Relaxed structures from a DFT study of an adlayer of atomic P on Ru/Si-terminated CsCl-type RuSi(110)

They can include metastable forms and reference structures, such as a clean host or a free molecule. Learned potentials proposed many of the starting structures, and made any amorphous part.

A slab (P10Ru32Si32), relaxed in rev-vdW-DF2 with the first 32 atoms held:
74
Lattice="10.1525 0 0 -3.3842 9.5719 0 0 0 22.5" pbc="T T F"
Ru 0.846 1.196 6
Si 3.384 1.196 6
Ru 5.922 1.196 6
Si 8.46 1.196 6
Si 0 3.59 6
Ru 2.538 3.59 6
Si 5.076 3.59 6
Ru 7.614 3.59 6
Ru -0.846 5.982 6
Si 1.692 5.982 6
Ru 4.23 5.982 6
Si 6.768 5.982 6
Si -1.692 8.375 6
Ru 0.846 8.375 6
Si 3.384 8.375 6
Ru 5.922 8.375 6
Si 0 0 8.072
Ru 2.538 0 8.072
Si 5.076 0 8.072
Ru 7.614 0 8.072
Ru -0.846 2.393 8.072
Si 1.692 2.393 8.072
Ru 4.23 2.393 8.072
Si 6.768 2.393 8.072
Si -1.692 4.786 8.072
Ru 0.846 4.786 8.072
Si 3.384 4.786 8.072
Ru 5.922 4.786 8.072
Ru -2.538 7.179 8.072
Si 0 7.179 8.072
Ru 2.538 7.179 8.072
Si 5.076 7.179 8.072
Si 3.353 1.2 10.127
Si 0.013 3.561 10.127
Ru 2.544 3.599 10.107
Si 5.086 3.583 10.095
Si 1.682 5.989 10.095
Ru 4.224 5.973 10.107
Si 6.755 6.011 10.127
Si 3.415 8.372 10.127
Ru 0.843 1.193 10.167
Ru 5.946 1.189 10.176
Si 8.469 1.191 10.189
Ru 7.629 3.57 10.176
Ru -0.861 6.003 10.176
Si -1.7 8.381 10.189
Ru 0.822 8.383 10.176
Ru 5.925 8.379 10.167
Si 5.076 0 12.063
Si -1.693 4.786 12.063
Si 3.384 4.786 12.058
Ru 4.218 2.417 12.177
Ru 0.872 4.782 12.177
Ru 5.896 4.79 12.177
Ru 2.55 7.155 12.177
Ru 2.483 0.105 12.291
Ru -0.729 2.377 12.291
Si 1.782 2.521 12.32
Si 6.662 2.468 12.263
Si 0.106 7.104 12.263
Si 4.986 7.051 12.32
Ru 7.497 7.195 12.291
Ru 4.284 9.467 12.291
Si -0.001 0 12.366
P 4.115 0.788 14.016
P 0.942 1.333 14.03
P 7.772 1.683 13.969
P -0.629 4.143 14.015
P 4.393 4.072 14.01
P 7.397 5.429 14.016
P 2.375 5.5 14.01
P -1.005 7.889 13.97
P 5.826 8.239 14.03
P 2.652 8.784 14.015

A slab (P10Ru32Si32), relaxed in rev-vdW-DF2 with the first 32 atoms held:
74
Lattice="10.1525 0 0 -3.3842 9.5719 0 0 0 22.5" pbc="T T F"
Ru 0.846 1.196 6
Si 3.384 1.196 6
Ru 5.922 1.196 6
Si 8.46 1.196 6
Si 0 3.59 6
Ru 2.538 3.59 6
Si 5.076 3.59 6
Ru 7.614 3.59 6
Ru -0.846 5.982 6
Si 1.692 5.982 6
Ru 4.23 5.982 6
Si 6.768 5.982 6
Si -1.692 8.375 6
Ru 0.846 8.375 6
Si 3.384 8.375 6
Ru 5.922 8.375 6
Si 0 0 8.072
Ru 2.538 0 8.072
Si 5.076 0 8.072
Ru 7.614 0 8.072
Ru -0.846 2.393 8.072
Si 1.692 2.393 8.072
Ru 4.23 2.393 8.072
Si 6.768 2.393 8.072
Si -1.692 4.786 8.072
Ru 0.846 4.786 8.072
Si 3.384 4.786 8.072
Ru 5.922 4.786 8.072
Ru -2.538 7.179 8.072
Si 0 7.179 8.072
Ru 2.538 7.179 8.072
Si 5.076 7.179 8.072
Ru 0.854 1.188 10.14
Ru 5.937 1.194 10.117
Ru 2.536 3.616 10.126
Si 5.091 3.579 10.13
Ru 7.621 3.575 10.118
Ru -0.861 5.992 10.116
Ru 4.205 5.974 10.128
Ru 0.831 8.386 10.115
Ru 5.933 8.37 10.141
Si 3.354 1.194 10.159
Si 8.47 1.19 10.168
Si 0.017 3.579 10.167
Si 1.676 5.994 10.153
Si 6.76 6.011 10.161
Si -1.7 8.381 10.221
Si 3.401 8.364 10.168
Si 5.059 0.014 12.127
Ru 4.267 2.382 12.112
Ru 5.945 4.754 12.117
Si 8.441 4.798 12.129
Ru 2.588 0.072 12.227
Si 6.942 2.272 12.245
Ru -0.778 2.449 12.185
Ru 0.779 4.853 12.218
Ru 7.564 7.108 12.227
Si -0.092 7.244 12.185
Ru 2.453 7.223 12.219
Ru 4.201 9.491 12.186
Si 10.149 0.004 12.257
Si 1.823 2.567 12.262
Si 3.512 4.696 12.304
Si 4.957 6.998 12.263
P 0.908 1.336 13.903
P 5.812 8.273 13.902
P 2.361 5.512 13.978
P -0.615 4.095 14.088
P 2.707 8.791 14.088
P 3.934 0.06 14.333
P 6.046 2.914 14.316
P 8.035 5.853 14.337
P 3.946 2.325 14.542
P 5.902 5.088 14.546

A slab (P10Ru32Si32), relaxed in rev-vdW-DF2 with the first 32 atoms held:
74
Lattice="10.1525 0 0 -3.3842 9.5719 0 0 0 22.5" pbc="T T F"
Ru 0.846 1.196 6
Si 3.384 1.196 6
Ru 5.922 1.196 6
Si 8.46 1.196 6
Si 0 3.59 6
Ru 2.538 3.59 6
Si 5.076 3.59 6
Ru 7.614 3.59 6
Ru -0.846 5.982 6
Si 1.692 5.982 6
Ru 4.23 5.982 6
Si 6.768 5.982 6
Si -1.692 8.375 6
Ru 0.846 8.375 6
Si 3.384 8.375 6
Ru 5.922 8.375 6
Si 0 0 8.072
Ru 2.538 0 8.072
Si 5.076 0 8.072
Ru 7.614 0 8.072
Ru -0.846 2.393 8.072
Si 1.692 2.393 8.072
Ru 4.23 2.393 8.072
Si 6.768 2.393 8.072
Si -1.692 4.786 8.072
Ru 0.846 4.786 8.072
Si 3.384 4.786 8.072
Ru 5.922 4.786 8.072
Ru -2.538 7.179 8.072
Si 0 7.179 8.072
Ru 2.538 7.179 8.072
Si 5.076 7.179 8.072
Si 3.353 1.2 10.127
Si 0.013 3.561 10.127
Ru 2.545 3.599 10.106
Si 5.086 3.583 10.095
Si 1.682 5.989 10.095
Ru 4.224 5.974 10.106
Si 6.755 6.011 10.127
Si 3.415 8.373 10.127
Ru 0.844 1.193 10.167
Ru 5.946 1.189 10.176
Si 8.469 1.191 10.189
Ru 7.63 3.57 10.175
Ru -0.861 6.003 10.176
Si -1.701 8.382 10.189
Ru 0.822 8.383 10.176
Ru 5.925 8.379 10.167
Si 5.076 0 12.063
Si -1.692 4.786 12.063
Si 3.384 4.786 12.058
Ru 4.218 2.417 12.176
Ru 0.872 4.783 12.176
Ru 5.896 4.79 12.176
Ru 2.55 7.156 12.176
Ru 2.484 0.106 12.291
Ru -0.729 2.377 12.291
Si 1.782 2.521 12.318
Si 6.662 2.468 12.262
Si 0.107 7.104 12.263
Si 4.986 7.052 12.318
Ru 7.497 7.195 12.291
Ru 4.284 9.467 12.291
Si 0 0 12.369
P 4.116 0.788 14.015
P 0.943 1.335 14.031
P 7.773 1.683 13.969
P -0.629 4.143 14.015
P 4.393 4.074 14.009
P 7.398 5.429 14.015
P 2.375 5.5 14.009
P -1.004 7.889 13.969
P 5.824 8.238 14.031
P 2.652 8.784 14.015

A slab (P10Ru32Si32), relaxed in rev-vdW-DF2 with the first 32 atoms held:
74
Lattice="10.1525 0 0 -3.3842 9.5719 0 0 0 22.5" pbc="T T F"
Ru 0.846 1.196 6
Si 3.384 1.196 6
Ru 5.922 1.196 6
Si 8.46 1.196 6
Si 0 3.59 6
Ru 2.538 3.59 6
Si 5.076 3.59 6
Ru 7.614 3.59 6
Ru -0.846 5.982 6
Si 1.692 5.982 6
Ru 4.23 5.982 6
Si 6.768 5.982 6
Si -1.692 8.375 6
Ru 0.846 8.375 6
Si 3.384 8.375 6
Ru 5.922 8.375 6
Si 0 0 8.072
Ru 2.538 0 8.072
Si 5.076 0 8.072
Ru 7.614 0 8.072
Ru -0.846 2.393 8.072
Si 1.692 2.393 8.072
Ru 4.23 2.393 8.072
Si 6.768 2.393 8.072
Si -1.692 4.786 8.072
Ru 0.846 4.786 8.072
Si 3.384 4.786 8.072
Ru 5.922 4.786 8.072
Ru -2.538 7.179 8.072
Si 0 7.179 8.072
Ru 2.538 7.179 8.072
Si 5.076 7.179 8.072
Ru 0.839 1.197 10.115
Si 8.455 1.194 10.115
Si -0.006 3.602 10.149
Si 5.082 3.571 10.128
Ru 7.621 3.567 10.094
Ru -0.821 5.97 10.133
Si 1.688 5.988 10.129
Ru 4.198 6.007 10.143
Si 6.776 5.964 10.11
Ru 5.954 8.341 10.139
Ru 0.835 8.433 10.139
Si 3.365 1.185 10.184
Ru 5.917 1.209 10.19
Ru 2.499 3.632 10.173
Si -1.689 8.35 10.163
Si 3.4 8.355 10.157
Si 10.135 0.034 12.117
Ru 5.891 4.706 12.087
Si 0.031 7.281 12.146
Si 5.285 0.003 12.245
Si 1.647 2.428 12.203
Ru 4.08 2.415 12.237
Ru -0.794 2.488 12.17
Si 8.333 4.719 12.187
Si 3.49 4.78 12.219
Si 5.232 7.015 12.23
Ru -2.474 7.097 12.204
Ru 2.449 7.202 12.187
Ru 4.315 9.561 12.187
Ru 0.751 4.871 12.35
Ru -0.992 9.555 12.27
Si 6.87 2.221 12.364
P 4.004 0.4 14.024
P -0.967 5.983 14.032
P 5.86 3.305 14.068
P 2.4 5.31 14.104
P -2.527 8.72 14.085
P -0.49 3.772 14.158
P 4.471 7.931 14.18
P 8.927 0.319 14.312
P 3.839 2.568 14.61
P 2.276 7.517 14.565

A slab (P12Ru32Si32), relaxed in rev-vdW-DF2 with the first 32 atoms held:
76
Lattice="10.1525 0 0 -3.3842 9.5719 0 0 0 22.5" pbc="T T F"
Ru 0.846 1.196 6
Si 3.384 1.196 6
Ru 5.922 1.196 6
Si 8.46 1.196 6
Si 0 3.59 6
Ru 2.538 3.59 6
Si 5.076 3.59 6
Ru 7.614 3.59 6
Ru -0.846 5.982 6
Si 1.692 5.982 6
Ru 4.23 5.982 6
Si 6.768 5.982 6
Si -1.692 8.375 6
Ru 0.846 8.375 6
Si 3.384 8.375 6
Ru 5.922 8.375 6
Si 0 0 8.072
Ru 2.538 0 8.072
Si 5.076 0 8.072
Ru 7.614 0 8.072
Ru -0.846 2.393 8.072
Si 1.692 2.393 8.072
Ru 4.23 2.393 8.072
Si 6.768 2.393 8.072
Si -1.692 4.786 8.072
Ru 0.846 4.786 8.072
Si 3.384 4.786 8.072
Ru 5.922 4.786 8.072
Ru -2.538 7.179 8.072
Si 0 7.179 8.072
Ru 2.538 7.179 8.072
Si 5.076 7.179 8.072
Ru 7.653 3.549 10.127
Ru 2.498 3.601 10.136
Si 5.081 3.584 10.148
Ru -0.843 5.98 10.097
Ru 4.206 5.979 10.118
Si 6.792 6 10.119
Ru 0.855 8.421 10.097
Ru 0.8 1.203 10.188
Si 3.376 1.192 10.164
Ru 5.925 1.203 10.159
Si 8.448 1.192 10.18
Si -0.005 3.587 10.187
Si 1.679 5.946 10.158
Si -1.681 8.369 10.174
Si 3.37 8.351 10.173
Ru 5.927 8.353 10.161
Ru 5.995 4.836 12.093
Si 8.437 4.761 12.142
Si 0.054 7.276 12.073
Ru 2.543 0.013 12.234
Si 10.108 0.01 12.17
Si 6.776 2.275 12.191
Ru 4.129 2.426 12.171
Si 1.654 2.475 12.188
Si 3.595 4.78 12.199
Ru 0.741 4.859 12.23
Si 5.217 7.108 12.242
Ru -2.407 7.166 12.22
Ru 2.455 7.163 12.164
Ru 4.233 9.512 12.235
Ru 9.262 2.398 12.369
Si 1.753 9.552 12.387
P 2.38 5.181 14.009
P -0.782 5.913 14.025
P -2.3 8.865 14.078
P 5.69 2.712 14.224
P 3.893 0.019 14.307
P 4.451 7.871 14.331
P -0.235 1.154 14.43
P 8.571 3.838 14.463
P 6.431 4.732 14.464
P 7.781 0.434 14.642
P 3.618 2.236 14.587
P 2.288 7.339 14.573

A slab (P12Ru32Si32), relaxed in rev-vdW-DF2 with the first 32 atoms held:
76
Lattice="10.1525 0 0 -3.3842 9.5719 0 0 0 22.5" pbc="T T F"
Ru 0.846 1.196 6
Si 3.384 1.196 6
Ru 5.922 1.196 6
Si 8.46 1.196 6
Si 0 3.59 6
Ru 2.538 3.59 6
Si 5.076 3.59 6
Ru 7.614 3.59 6
Ru -0.846 5.982 6
Si 1.692 5.982 6
Ru 4.23 5.982 6
Si 6.768 5.982 6
Si -1.692 8.375 6
Ru 0.846 8.375 6
Si 3.384 8.375 6
Ru 5.922 8.375 6
Si 0 0 8.072
Ru 2.538 0 8.072
Si 5.076 0 8.072
Ru 7.614 0 8.072
Ru -0.846 2.393 8.072
Si 1.692 2.393 8.072
Ru 4.23 2.393 8.072
Si 6.768 2.393 8.072
Si -1.692 4.786 8.072
Ru 0.846 4.786 8.072
Si 3.384 4.786 8.072
Ru 5.922 4.786 8.072
Ru -2.538 7.179 8.072
Si 0 7.179 8.072
Ru 2.538 7.179 8.072
Si 5.076 7.179 8.072
Ru 0.857 1.246 10.09
Si 3.363 1.186 10.139
Ru 5.939 1.207 10.14
Ru 7.611 3.571 10.14
Ru -0.839 5.97 10.094
Si 6.769 6.003 10.137
Ru 5.879 8.346 10.089
Si -1.755 8.418 10.111
Ru 0.862 8.374 10.096
Si 8.522 1.153 10.196
Si 0.024 3.586 10.161
Ru 2.551 3.615 10.202
Si 5.103 3.569 10.182
Si 1.687 5.986 10.192
Ru 4.209 5.96 10.201
Si 3.396 8.353 10.16
Ru 2.494 0.014 12.098
Si -1.642 4.719 12.098
Ru 7.584 7.206 12.096
Si -0.104 7.252 12.108
Si 1.775 9.546 12.096
Si 6.889 2.308 12.22
Ru -0.811 2.394 12.223
Si 3.565 4.655 12.207
Ru 4.244 9.537 12.223
Ru 4.229 2.279 12.266
Si 1.716 2.479 12.277
Ru 6.026 4.819 12.263
Ru 0.715 4.88 12.281
Si 5.001 7.123 12.276
Ru 2.408 7.27 12.281
Si -3.326 9.53 12.848
P 2.474 5.427 13.936
P 3.809 0.343 14.03
P 7.713 5.867 14.036
P 0.687 1.704 14.229
P 5.39 8.35 14.23
P 5.955 2.963 14.338
P -0.385 4.926 14.45
P 1.994 8.288 14.451
P 7.102 0.139 14.606
P 9.001 2.828 14.607
P 3.833 2.471 14.694
P 5.714 5.129 14.691

A slab (P12Ru32Si32), relaxed in rev-vdW-DF2 with the first 32 atoms held:
76
Lattice="10.1525 0 0 -3.3842 9.5719 0 0 0 22.5" pbc="T T F"
Ru 0.846 1.196 6
Si 3.384 1.196 6
Ru 5.922 1.196 6
Si 8.46 1.196 6
Si 0 3.59 6
Ru 2.538 3.59 6
Si 5.076 3.59 6
Ru 7.614 3.59 6
Ru -0.846 5.982 6
Si 1.692 5.982 6
Ru 4.23 5.982 6
Si 6.768 5.982 6
Si -1.692 8.375 6
Ru 0.846 8.375 6
Si 3.384 8.375 6
Ru 5.922 8.375 6
Si 0 0 8.072
Ru 2.538 0 8.072
Si 5.076 0 8.072
Ru 7.614 0 8.072
Ru -0.846 2.393 8.072
Si 1.692 2.393 8.072
Ru 4.23 2.393 8.072
Si 6.768 2.393 8.072
Si -1.692 4.786 8.072
Ru 0.846 4.786 8.072
Si 3.384 4.786 8.072
Ru 5.922 4.786 8.072
Ru -2.538 7.179 8.072
Si 0 7.179 8.072
Ru 2.538 7.179 8.072
Si 5.076 7.179 8.072
Ru 7.589 3.568 10.048
Ru -0.817 6.001 10.039
Ru 0.861 1.192 10.14
Ru 5.908 1.193 10.124
Si -0.046 3.604 10.122
Ru 2.561 3.594 10.133
Si 6.831 5.947 10.143
Si -1.663 8.383 10.142
Ru 5.9 8.402 10.14
Si 3.393 1.206 10.181
Si 8.467 1.208 10.151
Si 5.098 3.581 10.153
Si 1.674 5.953 10.169
Ru 4.231 5.999 10.174
Ru 0.832 8.397 10.165
Si 3.382 8.366 10.208
Ru 9.232 2.415 12.144
Ru 0.753 4.76 12.123
Ru -2.479 7.199 12.085
Ru 7.533 0.056 12.233
Si 1.66 2.413 12.174
Ru 4.245 2.411 12.2
Si 6.814 2.403 12.177
Si 3.597 4.759 12.198
Ru 6.065 4.803 12.193
Si 5.231 7.128 12.221
Si 6.812 9.43 12.244
Si 1.702 9.521 12.199
Ru 2.487 0.07 12.309
Si -0.017 7.073 12.318
Ru 2.431 7.148 12.273
Si -1.617 4.714 12.847
P 9.329 0.954 14.022
P 2.22 5.086 13.952
P -1.341 7.144 14.204
P 4.017 0.306 14.319
P 5.887 3.002 14.327
P 4.18 7.704 14.268
P 7.337 0.286 14.631
P 3.769 2.501 14.611
P 6.02 5.16 14.608
P 2.099 7.145 14.689
P -1.455 9.338 14.687
P 8.251 5.186 15.145

A slab (P14Ru32Si32), relaxed in rev-vdW-DF2 with the first 32 atoms held:
78
Lattice="10.1525 0 0 -3.3842 9.5719 0 0 0 22.5" pbc="T T F"
Ru 0.846 1.196 6
Si 3.384 1.196 6
Ru 5.922 1.196 6
Si 8.46 1.196 6
Si 0 3.59 6
Ru 2.538 3.59 6
Si 5.076 3.59 6
Ru 7.614 3.59 6
Ru -0.846 5.982 6
Si 1.692 5.982 6
Ru 4.23 5.982 6
Si 6.768 5.982 6
Si -1.692 8.375 6
Ru 0.846 8.375 6
Si 3.384 8.375 6
Ru 5.922 8.375 6
Si 0 0 8.072
Ru 2.538 0 8.072
Si 5.076 0 8.072
Ru 7.614 0 8.072
Ru -0.846 2.393 8.072
Si 1.692 2.393 8.072
Ru 4.23 2.393 8.072
Si 6.768 2.393 8.072
Si -1.692 4.786 8.072
Ru 0.846 4.786 8.072
Si 3.384 4.786 8.072
Ru 5.922 4.786 8.072
Ru -2.538 7.179 8.072
Si 0 7.179 8.072
Ru 2.538 7.179 8.072
Si 5.076 7.179 8.072
Ru 0.856 1.182 10.145
Si 3.389 1.191 10.15
Ru 5.924 1.203 10.127
Si 0.016 3.584 10.143
Ru 2.523 3.599 10.134
Si 5.078 3.595 10.149
Ru -0.836 5.968 10.144
Si 1.697 5.977 10.15
Ru 4.232 5.989 10.127
Si -1.676 8.37 10.143
Ru 0.831 8.386 10.134
Si 3.386 8.381 10.149
Si 8.465 1.188 10.151
Ru 7.59 3.609 10.152
Si 6.773 5.974 10.151
Ru 5.898 8.395 10.152
Si 1.789 2.331 12.176
Ru 4.243 2.394 12.165
Si 6.831 2.423 12.205
Ru 9.27 2.403 12.193
Si -1.648 4.689 12.239
Si 3.423 4.739 12.16
Ru 0.836 4.785 12.228
Si 0.097 7.118 12.176
Ru 2.551 7.181 12.165
Si 5.139 7.209 12.205
Ru 7.578 7.188 12.193
Si -3.34 9.474 12.239
Si 1.731 9.525 12.16
Ru -0.856 9.57 12.228
Ru 7.535 0.056 12.262
Ru 5.843 4.841 12.262
P 9.42 0.954 14.175
P 0.66 2.682 14.154
P 7.728 5.74 14.176
P -1.032 7.468 14.154
P 4.191 0.447 14.285
P 6.014 3.229 14.346
P 2.499 5.233 14.285
P 4.322 8.015 14.346
P 3.923 2.6 14.607
P 2.231 7.386 14.607
P 2.076 0.003 14.662
P 7.301 0.57 14.656
P 0.384 4.789 14.662
P 5.609 5.356 14.656

A slab (P14Ru32Si32), relaxed in rev-vdW-DF2 with the first 32 atoms held:
78
Lattice="10.1525 0 0 -3.3842 9.5719 0 0 0 22.5" pbc="T T F"
Ru 0.846 1.196 6
Si 3.384 1.196 6
Ru 5.922 1.196 6
Si 8.46 1.196 6
Si 0 3.59 6
Ru 2.538 3.59 6
Si 5.076 3.59 6
Ru 7.614 3.59 6
Ru -0.846 5.982 6
Si 1.692 5.982 6
Ru 4.23 5.982 6
Si 6.768 5.982 6
Si -1.692 8.375 6
Ru 0.846 8.375 6
Si 3.384 8.375 6
Ru 5.922 8.375 6
Si 0 0 8.072
Ru 2.538 0 8.072
Si 5.076 0 8.072
Ru 7.614 0 8.072
Ru -0.846 2.393 8.072
Si 1.692 2.393 8.072
Ru 4.23 2.393 8.072
Si 6.768 2.393 8.072
Si -1.692 4.786 8.072
Ru 0.846 4.786 8.072
Si 3.384 4.786 8.072
Ru 5.922 4.786 8.072
Ru -2.538 7.179 8.072
Si 0 7.179 8.072
Ru 2.538 7.179 8.072
Si 5.076 7.179 8.072
Ru 0.854 1.247 10.082
Ru 5.909 1.196 10.145
Ru 7.623 3.55 10.129
Ru -0.836 5.971 10.085
Si 6.77 5.962 10.113
Si -1.723 8.394 10.136
Ru 0.84 8.377 10.137
Ru 5.911 8.357 10.059
Si 3.368 1.184 10.168
Si 8.539 1.18 10.179
Si 0.007 3.603 10.193
Ru 2.505 3.649 10.161
Si 5.063 3.565 10.182
Si 1.665 5.983 10.199
Ru 4.221 5.98 10.15
Si 3.406 8.362 10.153
Ru 7.58 7.112 12.094
Ru -1 9.534 12.15
Si 1.885 9.51 12.147
Ru 7.726 0.02 12.171
Si 1.656 2.348 12.2
Si 6.856 2.307 12.191
Ru 4.114 2.378 12.187
Si 3.494 4.736 12.222
Ru 5.956 4.725 12.185
Si -1.692 4.792 12.151
Si 5.179 7.137 12.157
Ru 2.512 7.182 12.216
Ru -0.802 2.414 12.269
Ru 0.704 4.894 12.315
Si 0.011 7.265 12.369
Si 6.76 9.412 12.839
P 4.147 0.374 14.053
P 2.335 4.915 14.159
P 4.204 7.654 14.233
P 5.943 2.957 14.259
P 7.721 6.204 14.302
P -0.779 8.434 14.318
P 0.542 1.921 14.486
P -0.428 5.077 14.499
P 7.703 0.218 14.61
P 3.816 2.462 14.629
P 8.87 3.035 14.619
P 5.768 5.112 14.596
P 2.162 7.074 14.648
P 6.547 9.483 15.124

A slab (P14Ru32Si32), relaxed in rev-vdW-DF2 with the first 32 atoms held:
78
Lattice="10.1525 0 0 -3.3842 9.5719 0 0 0 22.5" pbc="T T F"
Ru 0.846 1.196 6
Si 3.384 1.196 6
Ru 5.922 1.196 6
Si 8.46 1.196 6
Si 0 3.59 6
Ru 2.538 3.59 6
Si 5.076 3.59 6
Ru 7.614 3.59 6
Ru -0.846 5.982 6
Si 1.692 5.982 6
Ru 4.23 5.982 6
Si 6.768 5.982 6
Si -1.692 8.375 6
Ru 0.846 8.375 6
Si 3.384 8.375 6
Ru 5.922 8.375 6
Si 0 0 8.072
Ru 2.538 0 8.072
Si 5.076 0 8.072
Ru 7.614 0 8.072
Ru -0.846 2.393 8.072
Si 1.692 2.393 8.072
Ru 4.23 2.393 8.072
Si 6.768 2.393 8.072
Si -1.692 4.786 8.072
Ru 0.846 4.786 8.072
Si 3.384 4.786 8.072
Ru 5.922 4.786 8.072
Ru -2.538 7.179 8.072
Si 0 7.179 8.072
Ru 2.538 7.179 8.072
Si 5.076 7.179 8.072
Ru 5.901 8.369 10.035
Ru 0.852 1.244 10.063
Ru 5.901 1.206 10.148
Ru 2.527 3.614 10.146
Ru 4.219 5.976 10.104
Si 6.786 6 10.13
Si 3.407 8.363 10.14
Si 3.382 1.183 10.178
Si 8.539 1.179 10.176
Si 0.018 3.572 10.171
Si 5.067 3.575 10.169
Ru 7.632 3.567 10.159
Ru -0.826 5.96 10.176
Si 1.705 5.976 10.179
Si -1.723 8.405 10.156
Ru 0.849 8.351 10.182
Ru 7.684 0.015 12.149
Si 5.122 7.17 12.134
Ru 7.502 7.254 12.129
Ru 2.354 0.043 12.163
Si 6.843 2.308 12.206
Si 1.675 2.36 12.176
Ru 4.145 2.4 12.233
Si -1.624 4.648 12.163
Si 3.399 4.737 12.217
Ru 5.873 4.806 12.153
Ru 2.593 7.148 12.237
Si 1.852 9.511 12.183
Ru -0.774 2.354 12.295
Ru 0.844 4.796 12.3
Si 0.074 7.142 12.277
Si 6.683 9.415 12.894
P 7.518 5.668 13.935
P 3.98 0.13 14.05
P -0.959 8.099 14.092
P 5.798 2.718 14.297
P 4.172 7.508 14.297
P 2.148 4.79 14.451
P 7.633 0.111 14.584
P 0.502 1.764 14.559
P 3.696 2.23 14.641
P 8.945 3.044 14.633
P 5.54 4.904 14.551
P -0.078 4.994 14.554
P 2.119 7.019 14.672
P 6.438 9.371 15.187

A slab (P16Ru32Si32), relaxed in rev-vdW-DF2 with the first 32 atoms held:
80
Lattice="10.1525 0 0 -3.3842 9.5719 0 0 0 22.5" pbc="T T F"
Ru 0.846 1.196 6
Si 3.384 1.196 6
Ru 5.922 1.196 6
Si 8.46 1.196 6
Si 0 3.59 6
Ru 2.538 3.59 6
Si 5.076 3.59 6
Ru 7.614 3.59 6
Ru -0.846 5.982 6
Si 1.692 5.982 6
Ru 4.23 5.982 6
Si 6.768 5.982 6
Si -1.692 8.375 6
Ru 0.846 8.375 6
Si 3.384 8.375 6
Ru 5.922 8.375 6
Si 0 0 8.072
Ru 2.538 0 8.072
Si 5.076 0 8.072
Ru 7.614 0 8.072
Ru -0.846 2.393 8.072
Si 1.692 2.393 8.072
Ru 4.23 2.393 8.072
Si 6.768 2.393 8.072
Si -1.692 4.786 8.072
Ru 0.846 4.786 8.072
Si 3.384 4.786 8.072
Ru 5.922 4.786 8.072
Ru -2.538 7.179 8.072
Si 0 7.179 8.072
Ru 2.538 7.179 8.072
Si 5.076 7.179 8.072
Ru 5.932 1.188 10.134
Si 8.446 1.181 10.141
Ru -0.851 5.962 10.086
Ru 4.226 5.956 10.093
Ru 0.872 8.388 10.086
Ru 5.95 8.399 10.067
Ru 0.848 1.208 10.163
Si 3.371 1.19 10.159
Si -0.013 3.603 10.172
Ru 2.524 3.593 10.201
Si 5.079 3.599 10.171
Ru 7.607 3.586 10.194
Si 1.665 6.032 10.183
Si 6.736 6.032 10.17
Si -1.657 8.349 10.161
Si 3.422 8.335 10.156
Si 4.991 0.017 12.103
Si 10.056 0.023 12.118
Si 6.738 2.32 12.146
Si 3.428 4.841 12.13
Si -1.682 4.893 12.124
Si 1.619 2.394 12.161
Ru 2.567 7.185 12.222
Ru 7.597 7.21 12.171
Ru -0.8 9.515 12.213
Ru 4.27 9.493 12.19
Ru 4.291 2.376 12.266
Ru 9.3 2.388 12.307
Ru 5.893 4.824 12.275
Ru 0.773 4.852 12.269
Si 0.012 7.213 12.775
Si 5.102 7.152 12.807
P 2.784 2.341 14.242
P 2.548 9.105 14.152
P -2.531 9.162 14.218
P 7.367 4.588 14.311
P 2.251 4.704 14.301
P 7.815 2.404 14.363
P 0.082 4.801 14.524
P 2.885 0.114 14.647
P 4.922 2.424 14.641
P 5.218 4.661 14.572
P -2.355 6.977 14.567
P 4.655 9.393 14.595
P -0.216 2.49 14.654
P 2.743 6.919 14.665
P -0.197 6.996 15.199
P 4.922 7.143 15.211

A slab (P16Ru32Si32), relaxed in rev-vdW-DF2 with the first 32 atoms held:
80
Lattice="10.1525 0 0 -3.3842 9.5719 0 0 0 22.5" pbc="T T F"
Ru 0.846 1.196 6
Si 3.384 1.196 6
Ru 5.922 1.196 6
Si 8.46 1.196 6
Si 0 3.59 6
Ru 2.538 3.59 6
Si 5.076 3.59 6
Ru 7.614 3.59 6
Ru -0.846 5.982 6
Si 1.692 5.982 6
Ru 4.23 5.982 6
Si 6.768 5.982 6
Si -1.692 8.375 6
Ru 0.846 8.375 6
Si 3.384 8.375 6
Ru 5.922 8.375 6
Si 0 0 8.072
Ru 2.538 0 8.072
Si 5.076 0 8.072
Ru 7.614 0 8.072
Ru -0.846 2.393 8.072
Si 1.692 2.393 8.072
Ru 4.23 2.393 8.072
Si 6.768 2.393 8.072
Si -1.692 4.786 8.072
Ru 0.846 4.786 8.072
Si 3.384 4.786 8.072
Ru 5.922 4.786 8.072
Ru -2.538 7.179 8.072
Si 0 7.179 8.072
Ru 2.538 7.179 8.072
Si 5.076 7.179 8.072
Ru 4.229 5.991 10.041
Ru 5.931 1.229 10.063
Si 8.469 1.181 10.123
Ru 2.507 3.581 10.105
Ru 0.834 8.355 10.088
Ru 5.955 8.389 10.075
Ru 0.876 1.195 10.197
Si 3.45 1.185 10.198
Si 0.004 3.596 10.189
Si 5.038 3.626 10.168
Ru 7.603 3.602 10.164
Ru -0.859 5.975 10.204
Si 1.743 5.96 10.174
Si 6.703 6.005 10.191
Si 3.372 8.346 10.152
Si -1.684 8.375 10.175
Si 6.83 2.234 12.091
Si 1.742 2.461 12.139
Si 0.059 7.235 12.124
Ru 4.211 9.523 12.111
Si 6.732 9.508 12.099
Ru 4.231 2.45 12.208
Ru 5.829 4.85 12.232
Si 8.397 4.754 12.168
Ru 2.579 7.145 12.172
Ru 9.292 2.385 12.284
Ru 0.851 4.783 12.313
Ru 7.534 7.22 12.275
Ru -0.733 9.533 12.282
Si 5.015 7.173 12.747
Si 3.35 4.812 12.814
Si 1.76 9.539 12.807
P 6.088 2.984 14.101
P 9.775 1.066 14.345
P 2.006 1.315 14.311
P 8.04 5.881 14.367
P 0.259 6.157 14.37
P 2.294 7.283 14.541
P 4.403 9.539 14.469
P 3.981 2.493 14.639
P 9.039 3.085 14.623
P 0.917 4.096 14.62
P 5.654 5.076 14.624
P 7.27 7.897 14.559
P -0.509 8.921 14.586
P 3.448 4.585 15.22
P 5.095 7.514 15.213
P 1.67 9.373 15.191
